Relaxed structures from a DFT study of a recoiling Al atom in AlN (P63mc); wurtzite structure, bonded to 4 N, 192-atom cell at 0 K, 42° from pointing at a bonded neighbour, on a line that passes 0.5 Å from the N atom 4.3 Å ahead

They can include metastable forms, forms that only their symmetry keeps from distorting, and reference structures, such as a clean host or a free molecule. Many lattices were held, and may come from another functional. Learned potentials proposed many of the starting structures, and made any amorphous part.

A supercell after a recoil (96 Al and 96 N atoms), relaxed in r2SCAN:
192
Lattice="4.6548 8.0624 -9.9511 -4.6548 -8.0624 -9.9511 -4.6548 13.4373 0" pbc="T T T"
N -0.05 1.876 -18.16
N -1.678 4.617 -18.101
N -3.143 7.17 -18.09
N -4.687 9.915 -18.136
N -3.151 12.622 -18.135
Al -1.389 6.456 -17.748
Al -4.692 11.718 -17.552
Al -1.552 0.93 -17.544
Al -0.003 3.657 -17.467
Al -3.144 9.05 -17.535
Al -3.137 5.451 -16.584
N -1.609 0.952 -15.66
N -0.19 3.541 -15.697
N -3.189 3.775 -15.737
N -4.614 6.309 -15.742
N -1.695 6.32 -15.741
N -6.245 9.029 -15.691
N -4.703 11.726 -15.654
N -3.156 9.069 -15.644
N -0.089 9.065 -15.643
N -1.603 11.735 -15.641
N -3.148 14.396 -15.645
Al -1.607 -0.822 -15.074
Al -3.116 1.886 -15.085
Al -0.028 1.881 -15.057
Al -0.006 7.256 -15.071
Al -4.721 9.956 -15.066
Al -3.152 12.632 -15.057
Al -4.812 4.501 -14.962
Al -1.423 4.515 -14.952
Al -3.14 7.374 -14.959
Al -1.6 9.972 -15.044
N -3.145 -3.511 -13.185
N -4.691 -0.806 -13.163
N -1.6 -0.816 -13.179
N -3.144 1.909 -13.197
N -0.06 1.859 -13.155
N -6.229 7.238 -13.204
N -0.091 7.25 -13.183
N -4.707 9.933 -13.172
N -1.614 9.944 -13.151
N -3.151 12.616 -13.157
N -4.715 4.564 -13.129
N -1.616 4.572 -13.123
N -3.156 7.257 -13.128
N 1.501 9.924 -13.147
N -0.041 12.613 -13.125
N -1.6 15.292 -13.134
N 1.486 4.563 -12.765
Al -3.135 -1.72 -12.594
Al -4.689 0.997 -12.593
Al -1.599 0.978 -12.583
Al 1.495 6.343 -12.595
Al -6.253 9.037 -12.58
Al -0.064 9.03 -12.582
Al -4.705 11.731 -12.578
Al -1.606 11.733 -12.561
Al -3.164 14.418 -12.583
Al -0.056 14.417 -12.573
Al -1.614 17.12 -12.612
Al -6.28 3.658 -12.539
Al -3.149 3.67 -12.537
Al -0.031 3.651 -12.544
Al -4.709 6.358 -12.534
Al -1.591 6.353 -12.527
Al -3.159 9.064 -12.54
N -4.702 -4.389 -10.671
N -6.232 -1.704 -10.655
N -3.128 -1.724 -10.71
N -4.688 1.003 -10.703
N -1.622 0.966 -10.687
N -6.258 3.667 -10.656
N -3.171 3.672 -10.658
N -7.795 6.356 -10.691
N -4.706 6.356 -10.661
N 1.492 6.435 -10.656
N -6.254 9.033 -10.693
N -3.156 9.042 -10.66
N -0.074 9.038 -10.686
N 3.085 9.037 -10.698
N -4.697 11.721 -10.688
N -1.594 11.732 -10.651
N -3.179 14.406 -10.682
N -1.545 17.092 -10.666
N -0.038 19.787 -10.671
N -0.119 3.631 -10.63
N -1.615 6.355 -10.648
N 1.514 11.704 -10.637
N -0.051 14.41 -10.626
Al 1.493 4.576 -10.295
Al -4.64 -0.784 -10.16
Al 1.512 9.865 -10.154
Al -1.651 15.337 -10.157
Al -4.69 -6.188 -10.09
Al -3.139 -3.502 -10.072
Al -1.59 -0.819 -10.09
Al -6.239 1.875 -10.081
Al -3.143 1.882 -10.073
Al -0.079 1.864 -10.077
Al -7.812 4.569 -10.079
Al -4.712 4.568 -10.057
Al -1.617 4.559 -10.054
Al 3.061 7.246 -10.091
Al -6.26 7.255 -10.064
Al -3.162 7.253 -10.053
Al -0.059 7.25 -10.069
Al -4.715 9.937 -10.073
Al -1.607 9.934 -10.075
Al -3.162 12.625 -10.086
Al -0.041 12.613 -10.113
Al 1.516 15.309 -10.116
Al -0.038 17.996 -10.092
N -4.586 -0.738 -8.278
N 1.481 4.578 -8.265
N -3.161 -3.492 -8.199
N -1.562 -0.809 -8.212
N -6.25 1.859 -8.181
N -3.141 1.893 -8.178
N -0.076 1.869 -8.182
N -4.709 4.565 -8.168
N -1.622 4.572 -8.163
N -6.266 7.246 -8.194
N -0.077 7.238 -8.172
N 3.072 7.223 -8.191
N -3.166 7.256 -8.163
N 1.509 9.795 -8.247
N -4.702 9.946 -8.2
N -1.589 9.946 -8.177
N -3.129 12.629 -8.187
N -1.717 15.364 -8.246
N 0.024 12.656 -8.141
Al 1.525 11.51 -7.801
Al -0.225 14.517 -7.828
Al -1.646 17.157 -7.657
Al -4.669 1.011 -7.581
Al -1.607 0.963 -7.573
Al -6.256 3.672 -7.588
Al -3.156 3.675 -7.571
Al -0.049 3.678 -7.637
Al 1.496 6.339 -7.638
Al -7.803 6.362 -7.584
Al -4.726 6.367 -7.557
Al -1.622 6.352 -7.574
Al -3.177 9.047 -7.569
Al -0.074 8.998 -7.589
Al -4.701 11.718 -7.59
Al -1.611 11.722 -7.579
Al -3.211 14.412 -7.603
Al -3.087 -1.719 -7.544
Al -6.265 9.045 -7.512
N -3.175 -1.514 -5.766
N -1.573 0.996 -5.682
N -3.149 3.65 -5.673
N -0.04 3.671 -5.72
N -4.69 6.311 -5.666
N 1.503 6.343 -5.72
N -1.598 6.358 -5.675
N -6.084 8.938 -5.731
N -3.111 9.042 -5.682
N -0.025 9.067 -5.698
N -4.701 11.73 -5.702
N -1.627 11.721 -5.691
N -3.127 14.41 -5.71
Al -1.638 -0.846 -5.117
Al -3.143 1.85 -5.105
Al -0.041 1.885 -5.118
Al -4.698 4.551 -5.089
Al -1.595 4.557 -5.111
Al 1.501 4.557 -5.132
Al -6.256 7.278 -5.104
Al -3.169 7.254 -5.101
Al -0.038 7.25 -5.117
Al -4.733 9.918 -5.109
Al -1.602 9.921 -5.096
Al -3.191 12.617 -5.1
Al -1.602 15.319 -5.141
N -1.596 -0.814 -3.213
N -0.031 1.881 -3.219
N -1.595 4.558 -3.197
N -3.148 7.244 -3.183
N -4.681 9.94 -3.2
N -1.592 9.944 -3.203
N -3.15 12.625 -3.208
Al -1.582 0.96 -2.643
Al -3.143 3.65 -2.622
Al -0.037 3.663 -2.623
Al -1.59 6.356 -2.633
Al -3.154 9.044 -2.62
Al -4.718 11.719 -2.624
Al -3.145 14.414 -2.63
N -3.128 9.029 -0.704
Al -1.587 4.562 -0.155
